Relaxed surfaces of CdBeTe2 (I-42d)

Miller indices refer to the conventional cell with roughly a = 6.1 Å, c = 11.6 Å. A slab's termination, or an adsorbate's site, needn't be the most stable one. Unless it was free, the lattice is the bulk crystal's, which may come from another functional.

A (102) slab (8 Be, 8 Cd and 16 Te atoms), relaxed in r2SCAN:
32
Lattice="6.1683 0 0 0 17.1059 0 0 0 21.2183" pbc="T T F"
Te 4.759 2.443 7.03
Te 5.002 6.4 7.173
Te 4.315 14.945 7.264
Te 4.545 10.343 7.401
Cd 5.86 0.05 7.898
Be 5.882 4.329 7.948
Cd 5.841 12.732 7.946
Be 5.876 8.46 8.006
Cd 3.206 6.359 9.334
Cd 3.279 2.094 9.404
Te 1.599 8.673 9.432
Be 3.186 10.582 9.412
Te 1.964 12.732 9.537
Be 3.264 14.863 9.456
Te 1.372 4.208 9.65
Te 1.727 16.825 9.772
Te 4.812 14.991 11.446
Te 4.456 10.502 11.568
Te 5.048 1.978 11.681
Be 0.101 4.128 11.806
Te 4.684 6.037 11.786
Cd 0.195 12.616 11.814
Be 0.18 16.953 11.763
Cd 0.121 8.351 11.884
Be 2.792 6.249 13.212
Cd 2.757 1.978 13.272
Be 2.798 10.381 13.271
Cd 2.776 14.659 13.32
Te 1.461 4.367 13.817
Te 1.917 8.309 14.045
Te 1.231 16.87 13.954
Te 1.675 12.266 14.188

A (102) slab with H added as an adsorbate (8 Be, 8 Cd, 1 H and 16 Te atoms, net moment 0.3 μB), relaxed in r2SCAN with the first 16 atoms held:
33
Lattice="6.1683 0 0 0 17.1059 0 0 0 21.2183" pbc="T T F"
Te 4.759 2.443 5.78
Te 5.002 6.4 5.923
Te 4.315 14.945 6.014
Te 4.545 10.343 6.151
Cd 5.86 0.05 6.648
Be 5.882 4.329 6.698
Cd 5.841 12.732 6.696
Be 5.876 8.46 6.756
Cd 3.206 6.359 8.084
Cd 3.279 2.094 8.154
Te 1.599 8.673 8.182
Be 3.186 10.582 8.162
Be 3.264 14.863 8.206
Te 1.964 12.732 8.287
Te 1.372 4.208 8.4
Te 1.727 16.825 8.522
Te 4.832 14.925 10.191
Te 5.046 1.987 10.429
Te 4.298 10.517 10.355
Te 4.695 6.106 10.533
Be 0.193 16.907 10.508
Be 0.113 4.176 10.556
Cd 0.164 8.519 10.688
H 1.34 10.5 10.679
Cd 0.294 12.414 10.674
Be 2.295 10.455 11.745
Cd 2.754 1.987 12.008
Be 2.799 6.282 11.96
Cd 2.812 14.636 12.074
Te 1.463 4.377 12.56
Te 1.245 16.874 12.684
Te 1.888 8.263 12.889
Te 1.656 12.388 13.148

A (102) slab with H added as an adsorbate (8 Be, 8 Cd, 1 H and 16 Te atoms, net moment 1 μB), relaxed in r2SCAN with the first 16 atoms held:
33
Lattice="6.1683 0 0 0 17.1059 0 0 0 21.2183" pbc="T T F"
Te 4.759 2.443 5.78
Te 5.002 6.4 5.923
Te 4.315 14.945 6.014
Te 4.545 10.343 6.151
Cd 5.86 0.05 6.648
Be 5.882 4.329 6.698
Cd 5.841 12.732 6.696
Be 5.876 8.46 6.756
Cd 3.206 6.359 8.084
Cd 3.279 2.094 8.154
Te 1.599 8.673 8.182
Be 3.186 10.582 8.162
Be 3.264 14.863 8.206
Te 1.964 12.732 8.287
Te 1.372 4.208 8.4
Te 1.727 16.825 8.522
Te 4.803 14.976 10.197
Te 4.428 10.505 10.314
Te 5.044 1.971 10.426
Be 0.171 16.935 10.508
Be 0.097 4.116 10.552
Te 4.689 6.036 10.55
Cd 0.108 8.39 10.6
Cd 0.2 12.59 10.567
Cd 2.755 1.937 12.012
Be 2.795 6.191 11.973
Cd 2.764 14.631 12.071
Be 3.017 10.441 12.255
Te 1.449 4.327 12.566
Te 1.218 16.852 12.7
Te 1.847 8.193 12.844
Te 1.64 12.263 12.951
H 3.655 9.678 13.275

A (102) slab with H added as an adsorbate (8 Be, 8 Cd, 1 H and 16 Te atoms, net moment 1 μB), relaxed in r2SCAN with the first 16 atoms held:
33
Lattice="6.1683 0 0 0 17.1059 0 0 0 21.2183" pbc="T T F"
Te 4.759 2.443 5.78
Te 5.002 6.4 5.923
Te 4.315 14.945 6.014
Te 4.545 10.343 6.151
Cd 5.86 0.05 6.648
Be 5.882 4.329 6.698
Cd 5.841 12.732 6.696
Be 5.876 8.46 6.756
Cd 3.206 6.359 8.084
Cd 3.279 2.094 8.154
Te 1.599 8.673 8.182
Be 3.186 10.582 8.162
Be 3.264 14.863 8.206
Te 1.964 12.732 8.287
Te 1.372 4.208 8.4
Te 1.727 16.825 8.522
Te 4.816 15 10.183
Te 4.457 10.525 10.308
Te 5.086 1.955 10.397
Be 0.216 16.956 10.491
Be 0.094 4.117 10.552
Te 4.635 6.039 10.561
Cd 0.095 8.355 10.625
Cd 0.2 12.631 10.563
Be 2.722 6.371 11.958
Be 2.797 10.451 12.003
Cd 2.791 14.641 12.047
Cd 3.139 1.614 12.389
Te 1.234 4.658 12.636
Te 1.188 16.789 12.712
Te 1.887 8.42 12.792
Te 1.666 12.295 12.947
H 2.644 3.268 13.01

A (102) slab with H added as an adsorbate (8 Be, 8 Cd, 1 H and 16 Te atoms, net moment 1 μB), relaxed in r2SCAN with the first 16 atoms held:
33
Lattice="6.1683 0 0 0 17.1059 0 0 0 21.2183" pbc="T T F"
Te 4.759 2.443 5.78
Te 5.002 6.4 5.923
Te 4.315 14.945 6.014
Te 4.545 10.343 6.151
Cd 5.86 0.05 6.648
Be 5.882 4.329 6.698
Cd 5.841 12.732 6.696
Be 5.876 8.46 6.756
Cd 3.206 6.359 8.084
Cd 3.279 2.094 8.154
Te 1.599 8.673 8.182
Be 3.186 10.582 8.162
Be 3.264 14.863 8.206
Te 1.964 12.732 8.287
Te 1.372 4.208 8.4
Te 1.727 16.825 8.522
Te 4.789 15.025 10.202
Te 4.45 10.522 10.323
Te 4.968 1.985 10.475
Be 0.039 4.062 10.466
Te 4.722 6.062 10.534
Be 0.202 17.036 10.503
Cd 0.134 8.407 10.627
Cd 0.178 12.671 10.562
Be 2.828 6.354 11.918
Be 2.794 10.404 12.025
Cd 2.726 14.672 12.061
Te 1.689 4.276 12.333
Te 1.145 16.832 12.722
Te 1.913 8.326 12.816
Te 1.648 12.256 12.932
Cd 3.482 1.401 13.018
H 0.611 4.804 13.484
